Relaxed surfaces of Ca2Pd4As3 (I-4m2)

Miller indices refer to the conventional cell with roughly a = 4.2 Å, c = 19.7 Å. A slab's termination, or an adsorbate's site, needn't be the most stable one. Unless it was free, the lattice is the bulk crystal's, which may come from another functional.

A (001) slab (12 As, 8 Ca and 16 Pd atoms), relaxed in PBEsol with the first 18 atoms held:
36
Lattice="4.1963 0 0 0 8.3925 0 0 0 33.4023" pbc="T T F"
As 2.098 2.098 12.064
As 2.098 6.294 12.064
Pd 2.098 0 13.51
Pd 0 2.098 13.53
Pd 2.098 4.196 13.51
Pd 0 6.294 13.53
As 2.098 2.098 14.976
As 2.098 6.294 14.976
Ca 0 0 16.034
Ca 0 4.196 16.034
Pd 2.098 2.098 17.369
Pd 2.098 6.294 17.369
As 0 2.098 18.449
As 0 6.294 18.449
Pd 0 0 19.53
Pd 0 4.196 19.53
Ca 2.098 2.098 20.865
Ca 2.098 6.294 20.865
Pd 0 0.812 8.238
Pd 0 3.384 8.238
As 2.098 4.324 8.478
As 2.098 8.265 8.478
Pd 2.098 2.098 9.579
Pd 2.098 6.294 9.703
Ca 0 0.026 11.075
Ca 0 4.171 11.075
As 0 0 21.943
As 0 4.197 21.943
Pd 2.098 0 23.356
Pd 0 2.098 23.361
Pd 2.098 4.197 23.356
Pd 0 6.294 23.362
As 0 0 25.004
As 0 4.196 25.004
Ca 2.098 2.098 25.461
Ca 2.098 6.294 25.462

A (114) slab (15 As, 10 Ca and 20 Pd atoms), relaxed in PBEsol:
45
Lattice="5.9344 0 0 2.9672 11.507 0 0 0 26.6161" pbc="T T F"
As 1.587 3.701 7.85
As 2.961 11.163 7.853
Pd 5.405 4.791 8.213
Ca 2.824 6.57 8.346
Ca 2.954 0.665 8.396
Pd 7.433 9.328 8.471
Pd 4.408 9.36 8.516
Pd 6.027 1.942 8.63
As 5.817 7.2 8.693
Pd 3.135 3.762 9.671
As 5.978 9.711 10.444
As 4.562 2.022 10.546
Ca 6.042 4.778 10.849
Pd 7.384 7.642 10.809
Pd 4.484 7.72 10.869
Ca 3.012 10.674 10.884
As 3.026 5.636 11.26
Pd 3.153 0.339 11.576
Pd 5.883 2.052 12.542
As 2.943 8.191 12.802
Ca 2.968 3.225 13.155
As 1.504 0.398 13.308
Pd 7.441 6.148 13.31
Pd 4.474 6.154 13.306
Ca 5.935 9.077 13.461
As 5.911 4.111 13.814
Pd 2.916 10.25 14.074
Pd 3.153 0.456 15.04
As 5.993 6.666 15.356
Ca 5.979 1.628 15.732
Pd 1.517 4.582 15.747
Pd 4.417 4.66 15.807
Ca 3.075 7.524 15.767
As 7.529 10.28 16.07
As 3.011 2.591 16.172
Pd 6.103 8.54 16.945
As 2.85 5.102 17.924
Pd 3.059 10.36 17.986
Pd 1.441 2.942 18.1
Pd 4.465 2.974 18.146
Ca 2.954 0.13 18.22
Ca 5.791 5.732 18.27
Pd 2.438 7.511 18.403
As 5.928 1.139 18.763
As 4.554 8.601 18.766

A (107) slab (30 As, 20 Ca and 40 Pd atoms), relaxed in PBEsol with the first 30 atoms held:
90
Lattice="8.3925 0 0 -2.0981 17.6889 0 0 0 25.8655" pbc="T T F"
As 2.098 4.952 10.987
As 6.294 4.952 10.987
Pd 2.098 7.511 11.035
Pd 6.294 7.511 11.035
As 2.098 10.058 11.066
As 6.294 10.058 11.066
Pd 2.098 0.134 11.339
Pd 6.294 0.134 11.339
Ca 0 2.62 11.278
Ca 4.196 2.62 11.278
Pd 0 5.757 12.187
Pd 4.196 5.757 12.187
As 2.098 13.736 12.781
As 6.294 13.736 12.781
Ca 0 8.906 13.114
Ca 4.196 8.906 13.114
Pd 2.098 11.392 13.053
Pd 6.294 11.392 13.053
As 2.098 1.468 13.326
As 6.294 1.468 13.326
Pd 2.098 4.027 13.374
Pd 6.294 4.027 13.374
As 2.098 6.574 13.405
As 6.294 6.574 13.405
Ca 2.098 16.825 13.617
Ca 6.294 16.825 13.617
Pd 0 14.339 13.678
Pd 4.196 14.339 13.678
Pd 0 2.273 14.526
Pd 4.196 2.273 14.526
As 4.203 3.46 7.753
As 0.059 3.154 8.044
Pd -0.002 12.646 8.103
Pd 4.197 12.581 8.085
As 2.092 8.483 8.638
As 6.302 8.491 8.638
As 2.118 13.581 8.597
As 6.273 13.594 8.577
Ca 4.179 15.838 8.69
Pd 4.769 1.353 8.778
Pd 2.077 11.04 8.806
Pd 6.316 11.045 8.808
Ca 0.009 15.714 8.808
Pd 7.37 1.216 8.917
Pd 6.286 3.743 8.876
Pd 2.171 3.687 8.951
Ca -0.001 6.229 9.098
Ca 4.204 6.294 9.084
Pd 0.001 9.356 9.848
Pd 4.196 9.376 9.835
As 2.071 17.301 10.304
As 6.327 17.296 10.309
Pd 2.167 14.91 10.7
Pd 6.221 14.901 10.691
Ca 0.001 12.416 10.91
Ca 4.194 12.412 10.898
As 2.097 10.033 15.089
As 6.296 10.037 15.091
Ca 0 5.393 15.273
Ca 4.196 5.395 15.282
Pd 2.095 7.659 15.602
Pd 6.297 7.662 15.599
As -0.001 15.793 15.598
As 4.198 15.797 15.594
Pd 2.098 0.58 15.687
Pd 6.295 0.585 15.688
As 2.094 3.167 15.822
As 6.299 3.165 15.816
Ca 2.098 13.354 15.946
Ca 6.294 13.355 15.947
Pd 0.001 10.794 15.989
Pd 4.196 10.798 15.981
Pd 2.099 16.543 16.8
Pd 6.294 16.54 16.804
Pd 2.092 5.215 17.163
Pd 6.302 5.212 17.162
Pd -0.001 8.203 17.27
Pd 4.197 8.218 17.258
Ca -0.001 1.774 17.519
Ca 4.196 1.773 17.516
Pd 0.002 14.789 17.803
Pd 4.194 14.79 17.798
As 0 12.364 17.879
As 4.197 12.364 17.875
As 0 17.298 18.107
As 4.196 17.297 18.11
As 2.104 7.378 18.172
As 6.288 7.375 18.172
Ca 2.098 10.334 18.194
Ca 6.295 10.333 18.195

A (116) slab (15 As, 10 Ca and 20 Pd atoms), relaxed in PBEsol with the first 18 atoms held:
45
Lattice="5.9344 0 0 0 13.2828 0 0 0 25.8905" pbc="T T F"
As 0 8.398 11.065
Pd 1.484 6.315 11.183
Pd 4.451 6.331 11.197
As 2.967 4.248 11.316
Ca 2.967 9.183 11.774
Pd 0 0.484 11.915
As 1.484 11.97 12.291
Pd 0 10.174 12.668
Ca 2.967 1.475 12.809
As 2.967 6.409 13.267
Pd 1.484 4.342 13.399
Pd 4.451 4.327 13.386
As 0 2.26 13.518
Ca 0 7.194 13.976
Pd 2.967 11.778 14.117
As 4.451 9.982 14.494
Pd 2.967 8.185 14.871
Ca 0 12.769 15.012
As 1.374 2.67 7.895
Pd 5.427 4.107 8.054
Ca 2.803 5.622 8.589
As 2.959 10.305 8.907
As 5.843 6.286 9.008
Pd 1.503 8.372 9.115
Pd 4.355 8.364 9.163
Pd 3.244 2.704 9.398
Pd 1.119 0.929 9.501
Ca 5.924 11.196 9.65
As 4.613 0.785 9.871
Pd 2.949 12.278 10.323
Ca 0.043 3.53 10.753
Pd 4.403 2.351 15.533
As 5.881 4.441 15.47
As 2.973 0.323 15.643
Pd 1.501 2.376 15.561
Ca 2.915 5.188 16.127
Pd 0.034 9.748 16.384
Pd 0.02 6.281 16.913
As 1.638 8.003 16.884
Ca 2.984 10.792 17.077
Pd 1.461 0.311 17.608
Pd 4.45 0.332 17.631
As 2.938 2.459 17.77
As 5.918 11.691 17.818
Ca 5.908 2.94 18.035
